Relaxed structures from a DFT study of the etch step (*N)2(*NH)Si(NH2) + HF(g) + HF(g) → (*N)2SiF(NH2)···*NH2 + HF(g) (HF adding across the Si-N back bond (to *NH), with a second HF as the proton's relay) on β-Si3N4(0001) with 6.0 NH2 and 6.0 NH per nm²

They can include metastable forms and reference structures, such as a clean host or a free molecule. Learned potentials proposed many of the starting structures, and made any amorphous part.

A slab (FH46N69Si45), relaxed in r2SCAN+rVV10 with the first 60 atoms held:
161
Lattice="13.1581 0 0 -6.5791 11.3953 0 0 0 25" pbc="T T F"
H 10.907 0.976 6
H 6.859 1.361 6
H 1.971 1.461 6
H 4.328 4.775 6
H 0.28 5.159 6
H 8.55 5.26 6
H -2.251 8.573 6
H 6.859 8.958 6
H 1.971 9.058 6
H 4.546 1.866 6.36
H -0.657 2.727 6.36
H 9.269 3.005 6.359
H -2.033 5.664 6.36
H 5.922 6.525 6.36
H 2.689 6.803 6.359
H 4.546 9.463 6.36
H -0.657 10.323 6.36
H -3.89 10.602 6.359
N 8.772 0 7.197
Si 10.487 0.212 7.197
Si 7.731 1.379 7.197
Si 1.52 2.207 7.197
N -0.203 2.392 7.197
N 4.609 2.426 7.197
N 8.752 2.779 7.197
N 2.193 3.798 7.197
Si 3.908 4.011 7.197
Si 1.152 5.177 7.197
Si 8.099 6.006 7.197
N -1.97 6.225 7.197
N 6.376 6.191 7.197
N 2.173 6.577 7.197
N -4.386 7.597 7.197
Si -2.672 7.809 7.197
Si 7.731 8.975 7.197
Si 1.52 9.804 7.197
N -0.203 9.989 7.197
N 4.609 10.023 7.197
N -4.406 10.375 7.197
N 4.386 0 8.649
N 10.985 1.02 8.649
N 1.97 1.372 8.649
N 6.783 1.406 8.649
Si 5.059 1.591 8.649
Si -1.152 2.42 8.649
Si 9.251 3.586 8.649
N -2.193 3.799 8.649
N 4.406 4.818 8.649
N 0.203 5.205 8.649
N 8.549 5.171 8.649
Si -1.52 5.389 8.649
Si 5.427 6.218 8.649
Si 2.672 7.384 8.649
N 4.386 7.597 8.649
N -2.173 8.617 8.649
N 1.97 8.969 8.649
N 6.782 9.003 8.649
Si 5.059 9.188 8.649
Si -1.152 10.017 8.649
Si -3.908 11.183 8.649
N 8.771 0.002 10.129
Si 10.49 0.192 10.099
Si 7.735 1.393 10.105
Si 1.516 2.206 10.099
N -0.211 2.394 10.095
N 4.615 2.409 10.098
N 8.76 2.79 10.093
N 2.196 3.792 10.122
Si 3.916 3.998 10.101
Si 1.159 5.182 10.108
Si 8.086 6.008 10.105
N -1.954 6.221 10.092
N 6.36 6.186 10.095
N 2.176 6.589 10.094
N -4.387 7.6 10.119
Si -2.668 7.801 10.102
Si 7.738 8.987 10.103
Si 1.502 9.806 10.102
N -0.223 9.992 10.098
N 4.619 10.009 10.096
N -4.402 10.395 10.098
Si -1.211 2.422 11.494
Si 9.241 3.615 11.548
Si -1.498 5.392 11.547
Si 2.675 7.408 11.546
N 11.004 0.991 11.563
N 1.923 1.371 11.571
N 6.801 1.429 11.566
Si 5.079 1.59 11.564
N -2.194 3.807 11.579
N 4.4 4.802 11.554
N 0.221 5.183 11.571
N 8.531 5.181 11.555
Si 5.42 6.199 11.561
N 4.393 7.593 11.638
N -2.174 8.594 11.561
N 1.951 8.976 11.552
N 6.797 9.021 11.557
Si 5.08 9.177 11.559
Si -1.171 9.999 11.562
Si -3.916 11.189 11.567
N 4.382 0.003 11.656
N 4.539 2.464 12.933
N 8.806 2.706 12.921
N -2.018 6.232 12.93
N 6.415 6.187 12.946
N 2.183 6.559 12.933
N -0.165 10.01 12.943
N 4.545 10.025 12.943
Si 10.466 0.201 13.024
Si 7.745 1.376 13.027
Si 1.577 2.234 13.023
N -0.224 2.407 12.999
Si 3.877 4.041 13.021
Si 8.112 5.993 13.049
Si -2.681 7.798 13.026
Si 7.726 8.939 13.023
Si 1.529 9.798 13.021
N -4.412 10.318 12.951
N 2.158 3.818 13.146
Si 1.144 5.223 13.061
N 8.777 7.584 13.146
N 2.185 11.389 13.165
H -0.599 1.573 13.542
H -0.681 3.135 13.617
H 2.926 6.529 13.63
H 6.069 6.846 13.642
H 4.109 9.381 13.603
H -3.648 10.252 13.625
H -0.506 10.678 13.633
H 4.2 1.837 13.659
H 9.413 2.939 13.706
H -2.085 5.587 13.718
N 11.182 0.955 14.406
N 6.75 1.334 14.437
N 2.02 1.386 14.437
N 4.274 4.928 14.436
N -2.251 8.692 14.438
N 6.73 8.844 14.423
N 2.098 8.991 14.438
H 1.77 0.41 14.519
N 8.44 5.182 14.526
H 6.1 2.094 14.581
F -1.95 3.704 14.591
H 7.895 4.335 14.632
N 0.334 5.374 14.558
H -0.123 6.276 14.642
H 1.802 8.043 14.614
H -1.277 8.907 14.589
H 6.065 9.577 14.61
H 10.993 1.927 14.685
H 5.234 5.143 14.657
H -0.362 4.681 14.842
H 9.398 4.939 14.768
H 11.262 0.358 15.216
H 7.243 1.112 15.291
H 1.9 1.891 15.304
H 3.714 4.742 15.254
H -2.696 8.368 15.286
H 7.179 8.501 15.26
H 2.057 9.551 15.278
